Relaxed structures from a DFT study of Rh(CH3)(PF3)2 adsorbed on Al/Rh-terminated RhAl(110)

They can include metastable forms and reference structures, such as a clean host or a free molecule. Learned potentials proposed many of the starting structures, and made any amorphous part.

A slab (Al56CF6H3P2Rh57), relaxed in rev-vdW-DF2 with the first 56 atoms held:
125
Lattice="14.6469 0 0 -4.8823 12.0831 0 0 0 25" pbc="T T F"
Al 3.662 0 6
Al 10.985 0 6
Rh 1.221 0.863 6
Rh 8.544 0.863 6
Al 6.103 1.726 6
Al 13.426 1.726 6
Rh 3.662 2.589 6
Rh 10.985 2.589 6
Al 1.221 3.452 6
Al 8.544 3.452 6
Rh -1.221 4.315 6
Rh 6.103 4.315 6
Al 3.662 5.178 6
Al 10.985 5.178 6
Rh 1.221 6.042 6
Rh 8.544 6.042 6
Al -1.221 6.905 6
Al 6.103 6.905 6
Rh 3.662 7.768 6
Rh 10.985 7.768 6
Al 1.221 8.631 6
Al 8.544 8.631 6
Rh -1.221 9.494 6
Rh 6.103 9.494 6
Al -3.662 10.357 6
Al 3.662 10.357 6
Rh 1.221 11.22 6
Rh 8.544 11.22 6
Al 0 0 8.114
Al 7.323 0 8.114
Rh 4.882 0.863 8.114
Rh 12.206 0.863 8.114
Al 2.441 1.726 8.114
Al 9.765 1.726 8.114
Rh 0 2.589 8.114
Rh 7.323 2.589 8.114
Al 4.882 3.452 8.114
Al 12.206 3.452 8.114
Rh 2.441 4.315 8.114
Rh 9.765 4.315 8.114
Al 0 5.178 8.114
Al 7.323 5.178 8.114
Rh -2.441 6.042 8.114
Rh 4.882 6.042 8.114
Al 2.441 6.905 8.114
Al 9.765 6.905 8.114
Rh 0 7.768 8.114
Rh 7.323 7.768 8.114
Al -2.441 8.631 8.114
Al 4.882 8.631 8.114
Rh 2.441 9.494 8.114
Rh 9.765 9.494 8.114
Al 0 10.357 8.114
Al 7.323 10.357 8.114
Rh -2.441 11.22 8.114
Rh 4.882 11.22 8.114
Al 10.984 0 10.239
Rh 1.217 0.861 10.177
Rh 8.535 0.875 10.191
Al 13.422 1.726 10.236
Rh 3.658 2.587 10.184
Rh 10.982 2.592 10.18
Al 1.214 3.45 10.236
Rh -1.221 4.315 10.182
Rh 6.107 4.312 10.187
Al 10.989 5.178 10.235
Rh 1.224 6.038 10.18
Rh 8.548 6.045 10.179
Al -1.219 6.903 10.236
Rh 3.671 7.754 10.193
Rh 10.989 7.769 10.176
Al 1.221 8.631 10.238
Al 8.548 8.638 10.234
Rh -1.22 9.494 10.182
Rh 6.103 9.492 10.18
Al -3.661 10.357 10.235
Al 3.663 10.355 10.238
Rh 1.219 11.223 10.183
Rh 8.543 11.221 10.179
Al -1.222 12.079 10.239
Al 6.109 1.729 10.262
Al 8.541 3.446 10.258
Al 3.668 5.181 10.256
Al 6.098 6.904 10.257
Rh 4.874 0.835 12.248
Rh 12.205 0.867 12.241
Rh -0.012 2.582 12.242
Rh 2.404 4.318 12.241
Rh 9.79 4.317 12.243
Rh -2.439 6.045 12.242
Rh -0.003 7.763 12.242
Rh 7.336 7.804 12.241
Rh 2.44 9.493 12.241
Rh 9.772 9.502 12.24
Rh -2.449 11.213 12.243
Rh 4.884 11.218 12.241
Rh 7.341 2.575 12.324
Al 4.808 3.405 12.343
Al 7.387 5.242 12.338
Rh 4.879 6.04 12.305
Al 2.411 1.705 12.401
Al 9.773 1.718 12.413
Al 12.212 3.451 12.427
Al -0.02 5.178 12.423
Al 2.435 6.917 12.397
Al 9.79 6.927 12.404
Al -2.438 8.63 12.422
Al 4.881 8.633 12.419
Al -0.004 10.339 12.428
Al 7.33 10.377 12.427
Al 2.452 12.071 12.4
Al 9.756 12.081 12.424
Rh 6.191 4.249 14.286
H 7.258 6.604 15.221
F 6.655 1.064 15.319
F 3.057 4.864 15.255
H 8.496 5.297 15.261
P 7.099 2.587 15.398
P 4.597 5.196 15.448
F 8.67 2.375 15.497
C 7.461 5.565 15.505
F 4.475 6.767 15.617
H 7.268 5.407 16.572
F 6.866 2.73 16.963
F 4.649 4.865 16.998

A slab (Al56CF6H3P2Rh57), relaxed in rev-vdW-DF2 with the first 56 atoms held:
125
Lattice="14.6469 0 0 -4.8823 12.0831 0 0 0 25" pbc="T T F"
Al 3.662 0 6
Al 10.985 0 6
Rh 1.221 0.863 6
Rh 8.544 0.863 6
Al 6.103 1.726 6
Al 13.426 1.726 6
Rh 3.662 2.589 6
Rh 10.985 2.589 6
Al 1.221 3.452 6
Al 8.544 3.452 6
Rh -1.221 4.315 6
Rh 6.103 4.315 6
Al 3.662 5.178 6
Al 10.985 5.178 6
Rh 1.221 6.042 6
Rh 8.544 6.042 6
Al -1.221 6.905 6
Al 6.103 6.905 6
Rh 3.662 7.768 6
Rh 10.985 7.768 6
Al 1.221 8.631 6
Al 8.544 8.631 6
Rh -1.221 9.494 6
Rh 6.103 9.494 6
Al -3.662 10.357 6
Al 3.662 10.357 6
Rh 1.221 11.22 6
Rh 8.544 11.22 6
Al 0 0 8.114
Al 7.323 0 8.114
Rh 4.882 0.863 8.114
Rh 12.206 0.863 8.114
Al 2.441 1.726 8.114
Al 9.765 1.726 8.114
Rh 0 2.589 8.114
Rh 7.323 2.589 8.114
Al 4.882 3.452 8.114
Al 12.206 3.452 8.114
Rh 2.441 4.315 8.114
Rh 9.765 4.315 8.114
Al 0 5.178 8.114
Al 7.323 5.178 8.114
Rh -2.441 6.042 8.114
Rh 4.882 6.042 8.114
Al 2.441 6.905 8.114
Al 9.765 6.905 8.114
Rh 0 7.768 8.114
Rh 7.323 7.768 8.114
Al -2.441 8.631 8.114
Al 4.882 8.631 8.114
Rh 2.441 9.494 8.114
Rh 9.765 9.494 8.114
Al 0 10.357 8.114
Al 7.323 10.357 8.114
Rh -2.441 11.22 8.114
Rh 4.882 11.22 8.114
Al 10.982 -0.001 10.238
Rh 1.219 0.868 10.187
Rh 8.545 0.862 10.182
Al 6.11 1.727 10.233
Rh 3.666 2.593 10.178
Rh 10.989 2.585 10.182
Al 8.547 3.45 10.236
Rh -1.212 4.303 10.191
Rh 6.106 4.316 10.176
Al 3.663 5.184 10.236
Al 10.985 5.178 10.238
Rh 1.221 6.041 10.182
Rh 8.544 6.041 10.18
Al -1.22 6.905 10.238
Al 6.101 6.903 10.235
Rh 3.66 7.768 10.18
Rh 10.983 7.771 10.181
Al 1.219 8.633 10.239
Al 8.539 8.624 10.237
Rh -1.23 9.508 10.194
Rh 6.099 9.491 10.177
Al 3.658 10.357 10.236
Rh 1.217 11.222 10.18
Rh 8.541 11.217 10.184
Al 13.432 1.731 10.261
Al 1.214 3.453 10.258
Al -3.658 10.362 10.257
Al -1.224 12.079 10.256
Rh 4.917 0.864 12.241
Rh 12.178 0.863 12.247
Rh 7.33 2.592 12.241
Rh 2.451 4.343 12.243
Rh 9.763 4.309 12.241
Rh -2.443 6.043 12.24
Rh 4.886 6.046 12.241
Rh 0.004 7.77 12.242
Rh 7.312 7.755 12.242
Rh 2.44 9.498 12.242
Rh 9.753 9.456 12.242
Rh 4.876 11.213 12.243
Al 2.521 1.769 12.336
Rh -0.007 2.609 12.322
Rh -2.444 11.217 12.307
Al 9.696 12.029 12.344
Al 9.753 1.724 12.428
Al 4.91 3.472 12.405
Al 12.197 3.464 12.4
Al -0.005 5.19 12.412
Al 7.326 5.175 12.423
Al 2.447 6.921 12.427
Al 9.757 6.88 12.423
Al -2.429 8.621 12.396
Al 4.873 8.627 12.424
Al 7.295 10.333 12.401
Al 0.002 10.357 12.421
Al 2.453 12.082 12.425
Rh 1.2 0.962 14.287
H 3.771 1.241 15.216
F 12.978 2.412 15.323
H 2.917 2.826 15.264
F 10.569 9.873 15.253
P -0.084 2.347 15.406
P -3.278 11.231 15.442
C 2.848 1.759 15.504
F 0.215 3.903 15.505
F -1.825 10.624 15.612
H 2.641 1.62 16.572
F -0.025 2.079 16.971
F -3.575 11.387 16.992

A slab (Al56CF6H3P2Rh57), relaxed in rev-vdW-DF2 with the first 56 atoms held:
125
Lattice="14.6469 0 0 -4.8823 12.0831 0 0 0 25" pbc="T T F"
Al 3.662 0 6
Al 10.985 0 6
Rh 1.221 0.863 6
Rh 8.544 0.863 6
Al 6.103 1.726 6
Al 13.426 1.726 6
Rh 3.662 2.589 6
Rh 10.985 2.589 6
Al 1.221 3.452 6
Al 8.544 3.452 6
Rh -1.221 4.315 6
Rh 6.103 4.315 6
Al 3.662 5.178 6
Al 10.985 5.178 6
Rh 1.221 6.042 6
Rh 8.544 6.042 6
Al -1.221 6.905 6
Al 6.103 6.905 6
Rh 3.662 7.768 6
Rh 10.985 7.768 6
Al 1.221 8.631 6
Al 8.544 8.631 6
Rh -1.221 9.494 6
Rh 6.103 9.494 6
Al -3.662 10.357 6
Al 3.662 10.357 6
Rh 1.221 11.22 6
Rh 8.544 11.22 6
Al 0 0 8.114
Al 7.323 0 8.114
Rh 4.882 0.863 8.114
Rh 12.206 0.863 8.114
Al 2.441 1.726 8.114
Al 9.765 1.726 8.114
Rh 0 2.589 8.114
Rh 7.323 2.589 8.114
Al 4.882 3.452 8.114
Al 12.206 3.452 8.114
Rh 2.441 4.315 8.114
Rh 9.765 4.315 8.114
Al 0 5.178 8.114
Al 7.323 5.178 8.114
Rh -2.441 6.042 8.114
Rh 4.882 6.042 8.114
Al 2.441 6.905 8.114
Al 9.765 6.905 8.114
Rh 0 7.768 8.114
Rh 7.323 7.768 8.114
Al -2.441 8.631 8.114
Al 4.882 8.631 8.114
Rh 2.441 9.494 8.114
Rh 9.765 9.494 8.114
Al 0 10.357 8.114
Al 7.323 10.357 8.114
Rh -2.441 11.22 8.114
Rh 4.882 11.22 8.114
Al 3.662 0 10.238
Al 10.986 0.005 10.236
Rh 1.22 0.862 10.18
Rh 8.544 0.862 10.182
Al 6.104 1.727 10.238
Al 13.424 1.724 10.235
Rh 3.66 2.593 10.181
Rh 10.984 2.59 10.18
Al 1.216 3.445 10.237
Al 8.543 3.454 10.239
Rh -1.225 4.313 10.177
Rh 6.093 4.33 10.193
Al 10.982 5.179 10.236
Rh 1.218 6.038 10.183
Rh 8.541 6.043 10.18
Al -1.224 6.904 10.239
Rh 3.66 7.773 10.187
Rh 10.987 7.766 10.182
Al 8.551 8.632 10.233
Rh -1.216 9.489 10.182
Rh 6.107 9.497 10.179
Al -3.659 10.355 10.236
Rh 1.23 11.208 10.191
Rh 8.547 11.221 10.176
Al 3.666 5.183 10.257
Al 6.1 6.9 10.256
Al 1.226 8.636 10.261
Al 3.655 10.358 10.259
Rh 4.881 0.864 12.24
Rh 12.21 0.868 12.241
Rh -0.012 2.576 12.242
Rh 7.327 2.592 12.242
Rh 2.43 4.277 12.242
Rh 9.764 4.32 12.242
Rh 12.2 6.034 12.243
Rh -0.027 7.767 12.248
Rh 7.359 7.768 12.241
Rh 9.772 9.497 12.241
Rh -2.443 11.214 12.241
Rh 4.893 11.248 12.244
Rh 4.88 6.039 12.306
Al 2.373 6.85 12.343
Al 4.963 8.672 12.337
Rh 2.434 9.515 12.323
Al 7.319 0.012 12.412
Al 2.434 1.701 12.423
Al 9.77 1.743 12.427
Al 4.894 3.442 12.396
Al 12.196 3.448 12.423
Al -0.029 5.154 12.401
Al 7.325 5.179 12.421
Al 9.777 6.903 12.425
Al -2.452 8.629 12.428
Al -0.009 10.369 12.4
Al 7.351 10.377 12.405
Al -4.88 12.079 12.423
Rh 3.634 7.87 14.285
H 6.211 8.118 15.212
F 3.203 4.704 15.256
F 0.778 9.348 15.323
H 5.373 9.711 15.267
P 4.015 6.055 15.447
P 2.362 9.27 15.4
C 5.294 8.643 15.503
F 2.676 10.824 15.496
F 5.463 5.433 15.616
H 5.086 8.504 16.57
F 3.719 6.213 16.996
F 2.424 9.006 16.966

A slab (Al56CF6H3P2Rh57), relaxed in rev-vdW-DF2 with the first 56 atoms held:
125
Lattice="14.6469 0 0 -4.8823 12.0831 0 0 0 25" pbc="T T F"
Al 3.662 0 6
Al 10.985 0 6
Rh 1.221 0.863 6
Rh 8.544 0.863 6
Al 6.103 1.726 6
Al 13.426 1.726 6
Rh 3.662 2.589 6
Rh 10.985 2.589 6
Al 1.221 3.452 6
Al 8.544 3.452 6
Rh -1.221 4.315 6
Rh 6.103 4.315 6
Al 3.662 5.178 6
Al 10.985 5.178 6
Rh 1.221 6.042 6
Rh 8.544 6.042 6
Al -1.221 6.905 6
Al 6.103 6.905 6
Rh 3.662 7.768 6
Rh 10.985 7.768 6
Al 1.221 8.631 6
Al 8.544 8.631 6
Rh -1.221 9.494 6
Rh 6.103 9.494 6
Al -3.662 10.357 6
Al 3.662 10.357 6
Rh 1.221 11.22 6
Rh 8.544 11.22 6
Al 0 0 8.114
Al 7.323 0 8.114
Rh 4.882 0.863 8.114
Rh 12.206 0.863 8.114
Al 2.441 1.726 8.114
Al 9.765 1.726 8.114
Rh 0 2.589 8.114
Rh 7.323 2.589 8.114
Al 4.882 3.452 8.114
Al 12.206 3.452 8.114
Rh 2.441 4.315 8.114
Rh 9.765 4.315 8.114
Al 0 5.178 8.114
Al 7.323 5.178 8.114
Rh -2.441 6.042 8.114
Rh 4.882 6.042 8.114
Al 2.441 6.905 8.114
Al 9.765 6.905 8.114
Rh 0 7.768 8.114
Rh 7.323 7.768 8.114
Al -2.441 8.631 8.114
Al 4.882 8.631 8.114
Rh 2.441 9.494 8.114
Rh 9.765 9.494 8.114
Al 0 10.357 8.114
Al 7.323 10.357 8.114
Rh -2.441 11.22 8.114
Rh 4.882 11.22 8.114
Rh 1.213 0.875 10.193
Rh 8.541 0.862 10.18
Al 6.1 1.725 10.237
Rh 3.661 2.587 10.18
Rh 10.992 2.589 10.191
Al 1.219 3.449 10.245
Al 8.536 3.446 10.232
Rh -1.233 4.341 10.199
Rh 6.105 4.314 10.181
Al 3.673 5.178 10.232
Rh 1.223 6.045 10.187
Rh 8.548 6.039 10.176
Al 6.108 6.903 10.235
Rh 11.005 7.741 10.194
Rh 3.665 7.768 10.177
Al 1.223 8.636 10.239
Al 8.543 8.634 10.233
Rh -1.219 9.486 10.184
Rh 6.102 9.49 10.18
Al -3.664 10.355 10.233
Al 3.662 10.356 10.233
Rh 1.22 11.219 10.179
Rh 8.54 11.227 10.177
Al -1.221 12.081 10.238
Al 6.097 12.076 10.239
Al 13.426 1.732 10.253
Al 10.987 5.171 10.267
Al -1.222 6.906 10.262
Rh 12.195 0.82 12.239
Rh 4.881 0.861 12.242
Rh 7.309 2.58 12.246
Rh 2.479 4.31 12.23
Rh 9.721 4.29 12.229
Rh 4.897 6.045 12.241
Rh 0.006 7.787 12.25
Rh 7.328 7.761 12.242
Rh 2.453 9.502 12.241
Rh 9.762 9.495 12.23
Rh -2.437 11.209 12.24
Rh 4.87 11.204 12.242
Rh 0.018 2.56 12.28
Al 0.065 5.186 12.326
Al 7.321 0 12.428
Al 2.45 1.711 12.418
Al 9.74 1.701 12.406
Al 4.895 3.447 12.424
Al 12.158 3.391 12.399
Al 7.316 5.176 12.426
Rh 12.144 6.021 12.406
Al 2.477 6.925 12.38
Al 9.742 6.929 12.371
Al -2.46 8.633 12.395
Al 4.892 8.627 12.432
Al 7.317 10.331 12.425
Al 0.007 10.37 12.419
Al -4.869 12.063 12.396
Rh -1.173 4.441 14.303
C 11.553 6.008 14.5
H 10.469 5.869 14.643
H -2.789 6.928 15.012
F 13.179 1.192 15.165
H 11.898 5.125 15.163
P -0.767 2.602 15.4
F 1.735 5.633 15.512
P 0.154 5.769 15.532
F 0.072 7.358 15.453
F 0.712 2.076 15.613
F 13.504 2.703 16.94
F -0.027 5.656 17.103
